Relaxed structures: R-3m CaCN2(01-12) on I-4 Cu2ZnSnS4(100)

3 cells of CaCN2(01-12) on 1 of Cu2ZnSnS4(100), with [01-1-1] along [010]; the film is strained by +0.3% and −2.1% in the plane and +1.5% along its normal. The learned potential PET-MAD placed the film on the substrate, for up to three pairs of terminations. DFT then relaxed up to 6 Å on each side of the interface, with the rest of the substrate held and the rest of the film rigid, and the same atoms of each slab alone.

The interface (21 C, 21 Ca, 18 Cu, 42 N, 36 S, 9 Sn and 9 Zn atoms), relaxed in r2SCAN+rVV10:
156
Lattice="5.3958 0 0 0 10.7689 0 0 0 60.48" pbc="T T F"
S 1.429 9.623 7.825
S 3.938 6.584 7.89
Sn 2.661 8.156 9.139
Cu 0.255 10.191 9.532
Zn 5.148 5.97 9.59
Cu 2.686 2.675 10.357
S 1.24 1.166 10.683
S 4.138 4.163 10.735
S 1.423 6.748 10.833
S 4.058 9.38 10.814
Cu 2.729 5.372 12.11
Cu 0.019 8.05 12.094
Zn 2.709 10.719 12.108
Sn 0.029 2.676 12.199
S 4.102 6.687 13.41
S 1.262 9.462 13.448
S 1.463 4.11 13.544
S 3.975 1.28 13.573
Cu 0 0 14.836
Cu 2.698 2.692 14.836
Zn 0 5.385 14.836
Sn 2.698 8.077 14.836
S 1.393 1.3 16.107
S 3.968 4.085 16.141
S 4.125 9.469 16.229
S 1.305 6.684 16.264
Zn 2.698 0 17.534
Sn 0 2.692 17.534
Cu 2.698 5.385 17.534
Cu 0 8.077 17.534
S 4.091 6.684 18.805
S 1.27 9.469 18.839
S 1.428 4.085 18.927
S 4.003 1.3 18.962
Cu 0 0 20.232
Cu 2.698 2.692 20.232
Zn 0 5.385 20.232
Sn 2.698 8.077 20.232
S 1.393 1.3 21.503
S 3.968 4.085 21.537
S 4.125 9.469 21.625
S 1.305 6.684 21.66
Zn 2.698 0 22.93
Sn 0 2.692 22.93
Cu 2.698 5.385 22.93
Cu 0 8.077 22.93
S 4.091 6.684 24.2
S 1.27 9.469 24.235
S 1.428 4.085 24.323
S 4.003 1.3 24.358
Cu 0 0 25.628
Cu 2.698 2.692 25.628
Zn 0 5.385 25.628
Sn 2.698 8.077 25.628
S 1.364 1.326 26.905
S 3.959 4.081 26.917
S 1.275 6.68 27.032
S 4.08 9.54 27.013
Sn 5.383 2.723 28.344
Cu 2.537 5.239 28.29
Cu 5.344 8.094 28.254
Zn 2.649 0.068 28.374
S 3.955 6.666 29.379
S 1.276 9.426 29.534
S 1.47 3.923 29.819
S 3.978 1.42 29.879
Zn 0.278 5.72 30.441
Cu 5.043 10.377 30.645
Sn 2.754 8.077 30.986
Cu 3.612 2.623 31.68
S 1.144 6.781 32.178
S 3.85 9.619 32.337
N 3.569 3.342 33.438
C 4.652 3.411 34.067
Ca 1.99 5.348 34.51
N 3.597 6.965 34.526
Ca 2.069 1.717 34.664
N 0.274 3.498 34.731
Ca 2.196 8.896 34.723
C 4.766 7.061 34.84
C 4.817 0.004 34.974
N 3.61 0.07 35.024
N 0.652 10.698 34.982
N 0.555 7.15 35.167
N 2.169 5.183 36.945
N 2.134 1.872 37.057
N 2.202 8.897 37.178
C 3.261 1.798 37.537
Ca 0.514 3.542 37.481
C 3.273 5.26 37.476
Ca 0.658 7.102 37.53
Ca 0.646 10.705 37.502
C 3.347 8.905 37.605
N 4.391 1.725 38.008
N 4.38 5.336 38.004
N 4.5 8.911 38.028
N 0.946 3.574 39.908
N 0.946 7.163 39.908
N 0.946 10.753 39.908
Ca 4.741 1.697 40.451
C 2.043 3.489 40.451
Ca 4.741 5.287 40.451
C 2.043 7.079 40.451
Ca 4.741 8.877 40.451
C 2.043 10.668 40.451
N 3.14 3.408 40.995
N 3.14 6.997 40.995
N 3.14 10.587 40.995
N 5.088 1.779 42.871
N 5.088 5.369 42.871
N 5.088 8.958 42.871
C 0.789 1.694 43.414
Ca 3.487 3.492 43.414
C 0.789 5.284 43.414
Ca 3.487 7.082 43.414
C 0.789 8.873 43.414
Ca 3.487 10.671 43.414
N 1.886 1.613 43.958
N 1.886 5.203 43.958
N 1.886 8.792 43.958
N 3.834 3.574 45.834
N 3.834 7.163 45.834
N 3.834 10.753 45.834
Ca 2.233 1.697 46.377
C 4.931 3.489 46.377
Ca 2.233 5.287 46.377
C 4.931 7.079 46.377
Ca 2.233 8.877 46.377
C 4.931 10.668 46.377
N 0.632 3.408 46.921
N 0.632 6.997 46.921
N 0.632 10.587 46.921
N 2.575 1.659 48.816
N 2.575 5.249 48.816
N 2.575 8.838 48.816
C 3.698 1.655 49.305
C 3.698 5.245 49.305
C 3.698 8.835 49.305
Ca 1.003 3.451 49.357
Ca 1.003 7.04 49.357
Ca 1.003 10.63 49.357
N 4.82 1.656 49.794
N 4.82 5.245 49.794
N 4.82 8.835 49.794
N 1.227 3.452 51.863
N 1.227 7.041 51.863
N 1.227 10.631 51.863
Ca 5.03 1.659 52.193
Ca 5.03 5.249 52.193
Ca 5.03 8.839 52.193
C 2.395 3.453 52.275
C 2.395 7.043 52.275
C 2.395 10.632 52.275
N 3.548 3.456 52.658
N 3.548 7.045 52.658
N 3.548 10.635 52.658

The strained slab of R-3m CaCN2(01-12) alone (21 C, 21 Ca and 42 N atoms), relaxed in r2SCAN+rVV10:
84
Lattice="5.3958 0 0 0 10.7689 0 0 0 32" pbc="T T F"
N 3.409 3.552 6.813
N 3.409 7.142 6.813
N 3.409 10.731 6.813
Ca 1.934 1.757 7.245
C 4.567 3.551 7.189
Ca 1.934 5.346 7.245
C 4.567 7.141 7.189
Ca 1.934 8.936 7.245
C 4.567 10.731 7.189
N 0.347 3.551 7.579
N 0.347 7.141 7.579
N 0.347 10.73 7.579
N 2.115 1.758 9.639
N 2.115 5.347 9.639
N 2.115 8.937 9.639
C 3.241 1.754 10.123
Ca 0.538 3.55 10.07
C 3.241 5.344 10.123
Ca 0.538 7.14 10.07
C 3.241 8.934 10.123
Ca 0.538 10.729 10.07
N 4.37 1.751 10.603
N 4.37 5.341 10.603
N 4.37 8.93 10.603
N 0.909 0 12.493
N 0.909 3.59 12.493
N 0.909 7.18 12.493
Ca 4.704 1.714 13.036
C 2.006 3.505 13.036
Ca 4.704 5.303 13.036
C 2.006 7.095 13.036
Ca 4.704 8.893 13.036
C 2.006 10.684 13.036
N 3.103 3.424 13.58
N 3.103 7.014 13.58
N 3.103 10.604 13.58
N 5.051 1.795 15.456
N 5.051 5.385 15.456
N 5.051 8.975 15.456
C 0.752 1.71 15.999
Ca 3.45 3.509 15.999
C 0.752 5.3 15.999
Ca 3.45 7.098 15.999
C 0.752 8.89 15.999
Ca 3.45 10.688 15.999
N 1.849 1.629 16.543
N 1.849 5.219 16.543
N 1.849 8.809 16.543
N 3.797 0 18.419
N 3.797 3.59 18.419
N 3.797 7.18 18.419
Ca 2.196 1.714 18.962
C 4.894 3.505 18.962
Ca 2.196 5.303 18.962
C 4.894 7.095 18.962
Ca 2.196 8.893 18.962
C 4.894 10.684 18.962
N 0.595 3.424 19.506
N 0.595 7.014 19.506
N 0.595 10.604 19.506
N 2.538 1.675 21.401
N 2.538 5.265 21.401
N 2.538 8.854 21.401
C 3.661 1.672 21.89
Ca 0.966 3.467 21.942
C 3.661 5.261 21.89
Ca 0.966 7.057 21.942
C 3.661 8.851 21.89
Ca 0.966 10.646 21.942
N 4.783 1.672 22.379
N 4.783 5.262 22.379
N 4.783 8.851 22.379
N 1.19 3.468 24.448
N 1.19 7.058 24.448
N 1.19 10.647 24.448
Ca 4.993 1.676 24.777
Ca 4.993 5.265 24.777
Ca 4.993 8.855 24.777
C 2.358 3.469 24.86
C 2.358 7.059 24.86
C 2.358 10.649 24.86
N 3.511 3.472 25.243
N 3.511 7.062 25.243
N 3.511 10.651 25.243

The interface (21 C, 21 Ca, 18 Cu, 42 N, 36 S, 9 Sn and 9 Zn atoms), relaxed in r2SCAN+rVV10:
156
Lattice="5.3958 0 0 0 10.7689 0 0 0 60.48" pbc="T T F"
S 1.843 4.797 7.938
S 3.369 6.274 8.041
Sn 2.123 8.341 9.152
Zn 5.387 5.524 9.327
Cu 2.264 3.329 9.527
Cu 0.347 10.395 9.917
S 1.499 1.409 10.46
S 4.068 4.079 10.613
S 4.008 9.297 10.625
S 1.252 6.74 10.836
Cu 2.706 5.37 11.931
Zn 2.773 10.751 11.924
Sn 0.036 2.68 12.015
Cu 5.345 8.118 12.078
S 4.066 6.667 13.282
S 1.294 9.521 13.293
S 4.011 1.289 13.408
S 1.458 4.083 13.391
Cu 0 0 14.688
Cu 2.698 2.692 14.688
Zn 0 5.385 14.688
Sn 2.698 8.077 14.688
S 1.393 1.3 15.958
S 3.968 4.085 15.993
S 1.305 6.684 16.115
S 4.125 9.469 16.081
Zn 2.698 0 17.386
Sn 0 2.692 17.386
Cu 2.698 5.385 17.386
Cu 0 8.077 17.386
S 4.091 6.684 18.656
S 1.27 9.469 18.691
S 4.003 1.3 18.813
S 1.428 4.085 18.779
Cu 0 0 20.084
Cu 2.698 2.692 20.084
Zn 0 5.385 20.084
Sn 2.698 8.077 20.084
S 1.393 1.3 21.354
S 3.968 4.085 21.389
S 1.305 6.684 21.511
S 4.125 9.469 21.476
Zn 2.698 0 22.782
Sn 0 2.692 22.782
Cu 2.698 5.385 22.782
Cu 0 8.077 22.782
S 4.091 6.684 24.052
S 1.27 9.469 24.087
S 4.003 1.3 24.209
S 1.428 4.085 24.174
Cu 0 0 25.479
Cu 2.698 2.692 25.479
Zn 0 5.385 25.479
Sn 2.698 8.077 25.479
S 1.379 1.313 26.722
S 3.966 4.076 26.798
S 1.298 6.687 26.9
S 4.112 9.496 26.87
Sn 0.006 2.68 28.174
Cu 2.668 5.375 28.193
Cu 0.003 8.102 28.192
Zn 2.617 10.766 28.162
S 4.048 6.718 29.385
S 1.356 9.401 29.482
S 3.918 1.361 29.65
S 1.406 4.085 29.603
Cu 4.94 10.294 30.291
Cu 3.096 3.201 30.711
Zn 0.185 5.751 30.729
Sn 3.183 8.448 31.001
S 1.615 6.839 32.078
S 4.524 3.996 32.156
N 4.078 4.669 33.782
N 4.089 1.005 34.152
N 4.079 8.193 34.247
C 2.915 4.606 34.257
Ca 0.205 2.735 34.423
Ca 0.268 6.513 34.411
C 2.924 1.007 34.491
Ca 0.182 9.973 34.463
C 2.933 8.235 34.648
N 1.739 1.015 34.848
N 1.86 4.563 34.827
N 1.767 8.276 35.045
N 5.344 2.86 36.826
N 5.345 6.346 36.849
N 5.33 10.025 36.902
Ca 1.519 1.02 37.327
C 4.227 2.843 37.338
Ca 1.528 4.614 37.367
C 4.226 6.376 37.351
Ca 1.489 8.214 37.384
C 4.207 10.019 37.391
N 3.111 2.827 37.848
N 3.105 6.406 37.855
N 3.081 10.013 37.883
N 1.171 0.984 39.757
N 1.171 4.574 39.757
N 1.171 8.164 39.757
C 0.074 1.069 40.3
Ca 2.772 2.861 40.3
C 0.074 4.659 40.3
Ca 2.772 6.45 40.3
C 0.074 8.248 40.3
Ca 2.772 10.04 40.3
N 4.373 1.15 40.844
N 4.373 4.74 40.844
N 4.373 8.329 40.844
N 2.425 2.779 42.72
N 2.425 6.369 42.72
N 2.425 9.959 42.72
Ca 4.026 1.066 43.263
C 1.328 2.864 43.263
Ca 4.026 4.655 43.263
C 1.328 6.454 43.263
Ca 4.026 8.245 43.263
C 1.328 10.043 43.263
N 0.231 2.945 43.806
N 0.231 6.535 43.806
N 0.231 10.124 43.806
N 3.679 0.984 45.683
N 3.679 4.574 45.683
N 3.679 8.164 45.683
C 2.581 1.069 46.226
Ca 5.279 2.861 46.225
C 2.581 4.659 46.226
Ca 5.279 6.45 46.225
C 2.581 8.248 46.226
Ca 5.279 10.04 46.225
N 1.485 1.15 46.769
N 1.485 4.74 46.769
N 1.485 8.329 46.769
N 4.938 2.899 48.665
N 4.938 6.489 48.665
N 4.938 10.078 48.665
Ca 1.114 1.107 49.206
C 3.814 2.902 49.154
Ca 1.114 4.697 49.206
C 3.814 6.492 49.154
Ca 1.114 8.286 49.206
C 3.814 10.082 49.154
N 2.693 2.902 49.643
N 2.693 6.492 49.643
N 2.693 10.082 49.643
N 0.89 1.106 51.712
N 0.89 4.696 51.712
N 0.89 8.286 51.712
Ca 2.483 2.899 52.041
Ca 2.483 6.488 52.041
Ca 2.483 10.078 52.041
C 5.117 1.105 52.124
C 5.117 4.695 52.124
C 5.117 8.284 52.124
N 3.965 1.102 52.507
N 3.965 4.692 52.507
N 3.965 8.282 52.507
